Relaxed structures from a DFT study of H2O2 adsorbed on bare monoclinic HfO2(-111)

They can include metastable forms and reference structures, such as a clean host or a free molecule. Learned potentials proposed many of the starting structures, and made any amorphous part.

A slab (H2Hf36O74), relaxed in r2SCAN+rVV10 with the first 36 atoms held:
112
Lattice="11.8704 0 0 -4.9449 11.0328 0 0 0 26" pbc="T T F"
O 7.925 3.174 5
O 2.319 6.852 5
O -3.286 10.529 5
O 10.59 0.415 5.448
O 4.985 4.093 5.448
O -0.62 7.771 5.448
O 4.385 0.5 5.553
O -1.22 4.177 5.553
O 5.045 7.855 5.553
O 8.164 0.628 5.949
Hf 9.442 2.306 5.904
O 2.559 4.306 5.949
Hf 3.837 5.984 5.904
O -3.046 7.983 5.949
Hf -1.768 9.662 5.904
O 1.771 1.988 6.135
O 8.036 5.665 6.135
O 2.431 9.343 6.135
Hf 3.791 2.556 6.16
Hf -1.815 6.234 6.16
Hf 4.451 9.911 6.16
Hf 6.25 0.095 6.445
Hf 0.579 0.316 6.425
Hf 0.645 3.773 6.445
Hf 6.844 3.994 6.425
Hf 6.91 7.45 6.445
Hf 1.239 7.671 6.425
O 5.826 2.099 6.943
O 0.221 5.776 6.943
O 6.486 9.454 6.943
O -0.571 2.208 7.154
O 5.695 5.886 7.154
O 0.089 9.564 7.154
O 8.513 3.061 7.492
O 2.908 6.738 7.492
O -2.697 10.416 7.492
O 3.732 2.889 8.133
O -1.875 6.558 8.127
O 4.393 10.234 8.135
O 6.636 0.173 8.5
O 1.029 3.846 8.498
O 7.29 7.538 8.493
O 0.231 0.264 8.73
O 6.492 3.938 8.731
O 0.888 7.619 8.729
Hf 5.484 2.023 9.031
Hf -0.109 5.701 9.041
Hf 6.141 9.374 9.035
O 4.219 0.43 9.214
O -1.38 4.105 9.245
O 4.873 7.784 9.227
Hf -0.291 2.231 9.275
Hf 5.984 5.916 9.271
Hf 0.374 9.588 9.276
O 9.628 1.664 9.542
Hf 8.536 3.533 9.493
Hf 2.924 7.195 9.517
Hf -2.671 10.89 9.489
O 4.048 5.345 9.572
O -1.578 9.038 9.552
Hf 8.37 0.069 9.747
Hf -2.841 7.438 9.733
Hf 2.764 3.772 9.75
O 8.033 5.512 10.039
O 1.765 1.84 10.064
O 2.425 9.178 10.06
O 7.22 1.913 10.281
O 1.621 5.592 10.273
O -3.993 9.276 10.28
O 4.524 2.892 10.639
O -1.089 6.628 10.606
O 5.193 10.265 10.649
O -0.309 2.566 11.305
O 6.017 6.39 11.278
O 0.383 10.02 11.296
O 8.825 3.553 11.613
O -2.406 10.928 11.612
O 3.193 7.215 11.659
O 2.437 3.671 11.838
O -3.175 7.354 11.831
O 3.085 11.021 11.837
Hf 1.437 1.75 12.308
Hf 7.607 1.986 12.333
Hf -3.6 9.362 12.336
Hf 7.667 5.46 12.355
Hf 1.984 5.651 12.432
Hf 2.064 9.106 12.36
O -0.013 5.095 12.527
Hf 4.48 3.197 12.606
Hf -1.153 6.875 12.584
Hf 5.127 10.575 12.623
O 0.237 0.124 12.741
O 6.499 3.774 12.651
O 0.86 7.43 12.717
O 5.697 1.453 12.816
Hf -1.236 3.466 12.823
O 6.354 8.832 12.801
Hf 5.083 7.153 12.855
Hf -0.531 10.798 12.883
O 9.475 1.595 13.237
O 3.983 5.261 13.197
O -1.745 8.967 13.222
O 3.27 1.657 13.309
O -2.344 5.345 13.336
O 3.935 9.037 13.322
O 0.404 2.743 13.785
O 6.608 6.299 13.773
O 0.996 9.953 13.781
H 1.083 3.83 14.254
O 1.591 4.794 14.439
H 3.425 4.832 14.81
O 2.681 4.464 15.342

A slab (H2Hf36O74), relaxed in r2SCAN+rVV10 with the first 36 atoms held:
112
Lattice="11.8704 0 0 -4.9449 11.0328 0 0 0 26" pbc="T T F"
O 7.925 3.174 5
O 2.319 6.852 5
O -3.286 10.529 5
O 10.59 0.415 5.448
O 4.985 4.093 5.448
O -0.62 7.771 5.448
O 4.385 0.5 5.553
O -1.22 4.177 5.553
O 5.045 7.855 5.553
O 8.164 0.628 5.949
Hf 9.442 2.306 5.904
O 2.559 4.306 5.949
Hf 3.837 5.984 5.904
O -3.046 7.983 5.949
Hf -1.768 9.662 5.904
O 1.771 1.988 6.135
O 8.036 5.665 6.135
O 2.431 9.343 6.135
Hf 3.791 2.556 6.16
Hf -1.815 6.234 6.16
Hf 4.451 9.911 6.16
Hf 6.25 0.095 6.445
Hf 0.579 0.316 6.425
Hf 0.645 3.773 6.445
Hf 6.844 3.994 6.425
Hf 6.91 7.45 6.445
Hf 1.239 7.671 6.425
O 5.826 2.099 6.943
O 0.221 5.776 6.943
O 6.486 9.454 6.943
O -0.571 2.208 7.154
O 5.695 5.886 7.154
O 0.089 9.564 7.154
O 8.513 3.061 7.492
O 2.908 6.738 7.492
O -2.697 10.416 7.492
O 3.732 2.902 8.132
O -1.855 6.581 8.124
O 4.391 10.231 8.126
O 6.626 0.183 8.49
O 1.045 3.87 8.509
O 7.292 7.536 8.496
O 0.228 0.261 8.734
O 6.486 3.939 8.729
O 0.883 7.614 8.734
Hf 5.476 2.025 9.022
Hf -0.102 5.705 9.041
Hf 6.138 9.376 9.034
O 4.2 0.426 9.188
O -1.38 4.102 9.168
O 4.882 7.778 9.236
Hf -0.279 2.244 9.27
Hf 5.98 5.909 9.289
Hf 0.365 9.593 9.262
Hf 8.55 3.534 9.478
Hf 2.938 7.215 9.528
Hf -2.679 10.888 9.506
O 9.652 1.669 9.567
O 4.034 5.356 9.588
O -1.57 9.021 9.594
Hf 8.368 0.088 9.715
Hf -2.844 7.427 9.725
Hf 2.761 3.772 9.77
O 8.058 5.505 10.001
O 2.4 9.196 10.028
O 1.766 1.831 10.051
O 7.222 1.929 10.259
O 1.641 5.634 10.32
O -4.015 9.262 10.291
O 4.507 2.869 10.632
O -1.136 6.507 10.629
O 5.173 10.257 10.632
O -0.248 2.75 11.274
O 6.033 6.261 11.303
O 0.396 10.133 11.27
O 8.844 3.566 11.595
O -2.43 10.887 11.633
O 3.28 7.371 11.743
O 8.028 0.011 11.774
O 2.401 3.686 11.847
O -3.207 7.341 11.812
Hf 1.421 1.792 12.339
Hf 7.61 1.994 12.313
Hf 7.75 5.384 12.272
Hf 2.003 9.178 12.297
Hf -3.68 9.325 12.342
Hf 2.056 5.739 12.417
O 0.804 7.515 12.376
O 0.201 0.11 12.636
Hf 4.488 3.17 12.594
O 6.515 3.742 12.632
Hf -1.15 6.915 12.582
Hf 5.128 10.666 12.593
O 5.716 1.413 12.847
Hf -1.152 3.502 12.871
O 0.148 5.204 12.919
O 6.195 8.824 12.893
Hf -0.584 10.81 12.868
Hf 5.178 6.933 13.021
O 4.008 5.136 13.085
O 9.495 1.63 13.19
O -1.81 8.936 13.219
O 3.264 1.649 13.318
O -2.29 5.337 13.292
O 3.697 9.559 13.617
O 0.338 2.596 13.771
O 6.778 6.199 13.795
O 0.867 9.841 13.778
H 3.842 8.841 14.289
O 2.53 6.861 14.442
O 3.898 7.279 14.754
H 1.989 7.539 14.875

A slab (H2Hf36O74), relaxed in r2SCAN+rVV10 with the first 36 atoms held:
112
Lattice="11.8704 0 0 -4.9449 11.0328 0 0 0 26" pbc="T T F"
O 7.925 3.174 5
O 2.319 6.852 5
O -3.286 10.529 5
O 10.59 0.415 5.448
O 4.985 4.093 5.448
O -0.62 7.771 5.448
O 4.385 0.5 5.553
O -1.22 4.177 5.553
O 5.045 7.855 5.553
O 8.164 0.628 5.949
Hf 9.442 2.306 5.904
O 2.559 4.306 5.949
Hf 3.837 5.984 5.904
O -3.046 7.983 5.949
Hf -1.768 9.662 5.904
O 1.771 1.988 6.135
O 8.036 5.665 6.135
O 2.431 9.343 6.135
Hf 3.791 2.556 6.16
Hf -1.815 6.234 6.16
Hf 4.451 9.911 6.16
Hf 6.25 0.095 6.445
Hf 0.579 0.316 6.425
Hf 0.645 3.773 6.445
Hf 6.844 3.994 6.425
Hf 6.91 7.45 6.445
Hf 1.239 7.671 6.425
O 5.826 2.099 6.943
O 0.221 5.776 6.943
O 6.486 9.454 6.943
O -0.571 2.208 7.154
O 5.695 5.886 7.154
O 0.089 9.564 7.154
O 8.513 3.061 7.492
O 2.908 6.738 7.492
O -2.697 10.416 7.492
O 3.733 2.912 8.125
O -1.865 6.569 8.132
O 4.403 10.262 8.132
O 6.636 0.171 8.496
O 1.036 3.862 8.5
O 7.3 7.536 8.497
O 0.231 0.267 8.737
O 6.495 3.952 8.727
O 0.888 7.617 8.732
Hf -0.114 5.693 9.034
Hf 6.144 9.383 9.032
Hf 5.476 2.036 9.057
O 4.214 0.425 9.189
O -1.39 4.107 9.197
O 4.866 7.792 9.166
Hf -0.273 2.249 9.278
Hf 5.969 5.921 9.273
Hf 0.379 9.601 9.266
Hf 8.538 3.508 9.483
Hf 2.928 7.225 9.485
Hf -2.67 10.9 9.499
O 9.665 1.667 9.582
O 4.045 5.368 9.607
O -1.572 9.029 9.561
Hf 8.367 0.088 9.746
Hf -2.828 7.454 9.726
Hf 2.79 3.746 9.77
O 8.045 5.509 10.033
O 2.425 9.203 10.044
O 1.763 1.843 10.058
O 7.249 1.914 10.241
O 1.618 5.603 10.294
O -3.994 9.273 10.282
O 4.46 2.853 10.624
O -1.086 6.566 10.648
O 5.174 10.222 10.663
O -0.235 2.749 11.289
O 6.061 6.527 11.268
O 0.376 10.031 11.275
O 8.874 3.58 11.622
O 3.235 7.274 11.603
O -2.39 10.915 11.614
O 8.03 0.038 11.84
O -3.183 7.35 11.823
O 2.454 3.701 11.892
O 6.446 3.866 12.127
Hf 7.759 5.404 12.174
Hf 1.999 5.698 12.34
Hf 2.045 9.178 12.341
Hf -3.61 9.35 12.334
Hf 1.439 1.785 12.353
Hf 7.587 2.042 12.359
O 0.218 0.107 12.614
O 5.664 1.456 12.622
Hf -1.137 6.913 12.616
O 0.887 7.489 12.639
Hf 5.13 10.603 12.622
Hf 4.513 3.236 12.696
Hf 4.995 7.196 12.79
Hf -0.549 10.86 12.845
Hf -1.162 3.467 12.884
O 0.098 5.171 12.883
O 6.381 8.792 12.94
O 9.504 1.596 13.222
O 3.866 5.4 13.247
O -1.748 8.944 13.22
O 3.271 1.646 13.339
O -2.349 5.367 13.3
O 3.927 9.049 13.3
O 0.347 2.587 13.783
O 6.524 6.094 13.813
O 0.99 10.019 13.769
H 6.188 5.304 14.289
O 7.005 2.919 14.439
O 5.636 3.451 14.552
H 7.065 2.395 15.249

A slab (H2Hf36O74), relaxed in r2SCAN+rVV10 with the first 36 atoms held:
112
Lattice="11.8704 0 0 -4.9449 11.0328 0 0 0 26" pbc="T T F"
O 7.925 3.174 5
O 2.319 6.852 5
O -3.286 10.529 5
O 10.59 0.415 5.448
O 4.985 4.093 5.448
O -0.62 7.771 5.448
O 4.385 0.5 5.553
O -1.22 4.177 5.553
O 5.045 7.855 5.553
O 8.164 0.628 5.949
Hf 9.442 2.306 5.904
O 2.559 4.306 5.949
Hf 3.837 5.984 5.904
O -3.046 7.983 5.949
Hf -1.768 9.662 5.904
O 1.771 1.988 6.135
O 8.036 5.665 6.135
O 2.431 9.343 6.135
Hf 3.791 2.556 6.16
Hf -1.815 6.234 6.16
Hf 4.451 9.911 6.16
Hf 6.25 0.095 6.445
Hf 0.579 0.316 6.425
Hf 0.645 3.773 6.445
Hf 6.844 3.994 6.425
Hf 6.91 7.45 6.445
Hf 1.239 7.671 6.425
O 5.826 2.099 6.943
O 0.221 5.776 6.943
O 6.486 9.454 6.943
O -0.571 2.208 7.154
O 5.695 5.886 7.154
O 0.089 9.564 7.154
O 8.513 3.061 7.492
O 2.908 6.738 7.492
O -2.697 10.416 7.492
O 3.733 2.892 8.13
O -1.875 6.569 8.134
O 4.404 10.268 8.122
O 6.637 0.188 8.497
O 1.034 3.852 8.5
O 7.301 7.536 8.499
O 0.227 0.272 8.735
O 6.493 3.947 8.723
O 0.886 7.624 8.738
Hf 5.485 2.025 9.027
Hf -0.123 5.709 9.026
Hf 6.161 9.377 9.037
O 4.219 0.431 9.197
O -1.388 4.103 9.195
O 4.872 7.785 9.161
Hf -0.285 2.241 9.291
Hf 5.977 5.925 9.269
Hf 0.372 9.607 9.3
Hf 8.537 3.548 9.486
Hf 2.934 7.231 9.498
Hf -2.673 10.868 9.491
O 9.657 1.671 9.613
O 4.038 5.355 9.583
O -1.563 9.021 9.567
Hf 8.369 0.074 9.726
Hf 2.768 3.771 9.734
Hf -2.85 7.453 9.763
O 2.418 9.206 10.042
O 1.777 1.825 10.067
O 8.019 5.515 10.053
O 7.227 1.937 10.275
O 1.613 5.604 10.274
O -3.98 9.289 10.282
O 4.528 2.906 10.627
O -1.094 6.551 10.641
O 5.114 10.169 10.616
O -0.195 2.785 11.309
O 6.005 6.454 11.271
O 0.398 10.073 11.315
O 8.877 3.573 11.604
O 3.223 7.253 11.608
O -2.314 10.94 11.597
O 8.043 0.027 11.835
O 2.426 3.683 11.819
O -3.194 7.382 11.842
O 0.127 0.195 12.293
Hf 1.533 1.681 12.262
Hf 7.62 2.014 12.321
Hf 7.67 5.519 12.341
Hf 2.012 5.677 12.323
Hf 2.046 9.146 12.353
Hf -3.566 9.421 12.434
Hf 4.499 3.291 12.581
O 6.522 3.822 12.581
Hf -1.123 6.89 12.602
O 0.896 7.445 12.647
Hf 5.119 10.587 12.562
Hf -1.25 3.503 12.799
O 5.738 1.508 12.873
O 0.122 5.094 12.892
Hf 5.071 7.202 12.858
O 6.365 8.891 12.872
Hf -0.521 10.885 12.961
O 9.507 1.647 13.238
O 3.884 5.301 13.208
O -1.632 8.826 13.152
O 3.334 1.786 13.256
O -2.334 5.344 13.308
O 3.923 9.042 13.309
O 6.587 6.315 13.767
O 1.013 9.976 13.806
O 0.346 2.532 13.869
O -3.249 10.812 14.094
H 0.249 1.881 14.571
O -1.952 10.72 14.808
H -1.887 9.755 14.934

A slab (H2Hf36O74), relaxed in r2SCAN+rVV10 with the first 36 atoms held:
112
Lattice="11.8704 0 0 -4.9449 11.0328 0 0 0 26" pbc="T T F"
O 7.925 3.174 5
O 2.319 6.852 5
O -3.286 10.529 5
O 10.59 0.415 5.448
O 4.985 4.093 5.448
O -0.62 7.771 5.448
O 4.385 0.5 5.553
O -1.22 4.177 5.553
O 5.045 7.855 5.553
O 8.164 0.628 5.949
Hf 9.442 2.306 5.904
O 2.559 4.306 5.949
Hf 3.837 5.984 5.904
O -3.046 7.983 5.949
Hf -1.768 9.662 5.904
O 1.771 1.988 6.135
O 8.036 5.665 6.135
O 2.431 9.343 6.135
Hf 3.791 2.556 6.16
Hf -1.815 6.234 6.16
Hf 4.451 9.911 6.16
Hf 6.25 0.095 6.445
Hf 0.579 0.316 6.425
Hf 0.645 3.773 6.445
Hf 6.844 3.994 6.425
Hf 6.91 7.45 6.445
Hf 1.239 7.671 6.425
O 5.826 2.099 6.943
O 0.221 5.776 6.943
O 6.486 9.454 6.943
O -0.571 2.208 7.154
O 5.695 5.886 7.154
O 0.089 9.564 7.154
O 8.513 3.061 7.492
O 2.908 6.738 7.492
O -2.697 10.416 7.492
O 3.736 2.91 8.133
O -1.877 6.572 8.122
O 4.401 10.245 8.134
O 6.641 0.184 8.498
O 1.027 3.832 8.5
O 7.297 7.543 8.494
O 0.239 0.267 8.732
O 6.492 3.943 8.73
O 0.885 7.628 8.73
Hf 5.477 2.03 9.033
Hf 6.146 9.372 9.035
Hf -0.11 5.706 9.051
O 4.208 0.436 9.161
O -1.38 4.096 9.239
O 4.875 7.788 9.209
Hf -0.293 2.235 9.273
Hf 5.988 5.929 9.277
Hf 0.381 9.597 9.276
O 9.628 1.673 9.543
Hf 8.53 3.54 9.483
Hf 2.922 7.198 9.514
Hf -2.66 10.881 9.472
O 4.064 5.348 9.586
O -1.56 9.041 9.593
Hf 8.374 0.082 9.738
Hf -2.83 7.427 9.746
Hf 2.767 3.793 9.751
O 8.024 5.517 10.044
O 2.436 9.19 10.046
O 1.781 1.836 10.06
O 1.64 5.596 10.227
O 7.216 1.925 10.286
O -3.983 9.279 10.288
O -1.143 6.556 10.602
O 5.204 10.267 10.649
O 4.506 2.875 10.654
O -0.287 2.54 11.325
O 6.034 6.442 11.284
O 0.441 10.193 11.256
O 8.848 3.562 11.599
O -2.384 10.956 11.606
O 3.251 7.232 11.65
O 8.052 0.012 11.831
O 2.408 3.684 11.852
O -3.151 7.364 11.861
Hf 1.506 1.714 12.219
O 0.818 7.515 12.24
Hf 7.603 1.995 12.336
Hf 2.09 9.125 12.297
Hf -3.588 9.367 12.338
Hf 7.675 5.49 12.356
Hf 1.992 5.706 12.431
O 0.008 5.059 12.484
Hf 4.48 3.249 12.617
O 6.503 3.802 12.574
Hf -1.101 6.893 12.613
Hf 5.147 10.589 12.618
O 0.263 0.148 12.734
Hf -1.278 3.515 12.764
O 6.376 8.848 12.838
O 5.724 1.495 12.937
Hf 5.077 7.157 12.874
Hf -0.491 10.821 12.879
O 9.481 1.629 13.239
O 3.967 5.238 13.181
O -1.725 9.004 13.214
O 3.261 1.691 13.327
O -2.336 5.319 13.347
O 3.951 9.057 13.302
O 0.997 9.894 13.748
O 6.613 6.292 13.783
O 0.379 2.677 13.861
H 0.895 3.259 14.43
O 1.55 6.087 14.438
O 0.22 6.685 14.611
H -0.063 6.263 15.431
